Relaxed crystal structures

HfSe5 (Cmcm), relaxed in r2SCAN+rVV10:
{"group": "Cmcm", "cell": {"a": 3.678, "b": 13.758, "c": 12.336}, "sites": [["Hf", "4c", 0, 0.1784, 0.25], ["Se", "4c", 0, 0.8236, 0.25], ["Se", "8f", 0, 0.2829, 0.0606], ["Se", "8f", 0, 0.4379, 0.6537]]}

Rb2Ag2HfSe4 (C222), relaxed in r2SCAN+rVV10:
{"group": "C222", "cell": {"a": 6.2, "b": 13.84, "c": 6.178}, "sites": [["Rb", "4k", 0.25, 0.25, 0.2658], ["Ag", "2a", 0, 0, 0], ["Ag", "2c", 0.5, 0, 0.5], ["Hf", "2b", 0, 0.5, 0], ["Se", "8l", 0.2312, 0.3902, 0.7696]]}

CsAgHfSe3 (P21/m), relaxed in r2SCAN+rVV10:
{"group": "P2_1/m", "cell": {"a": 8.973, "b": 3.968, "c": 10.255, "beta": 113.09}, "sites": [["Cs", "2e", 0.2455, 0.25, 0.2749], ["Ag", "2e", 0.0698, 0.25, 0.6048], ["Hf", "2e", 0.6869, 0.25, 0.1565], ["Se", "2e", 0.124, 0.25, 0.8738], ["Se", "2e", 0.53, 0.25, 0.8687], ["Se", "2e", 0.7439, 0.25, 0.4268]]}

CsAgHfSe3 (Cmcm), relaxed in r2SCAN+rVV10:
{"group": "Cmcm", "cell": {"a": 3.957, "b": 15.885, "c": 10.473}, "sites": [["Cs", "4c", 0, 0.7476, 0.25], ["Ag", "4c", 0, 0.4523, 0.25], ["Hf", "4a", 0, 0, 0], ["Se", "8f", 0, 0.3841, 0.0298], ["Se", "4c", 0, 0.0591, 0.25]]}
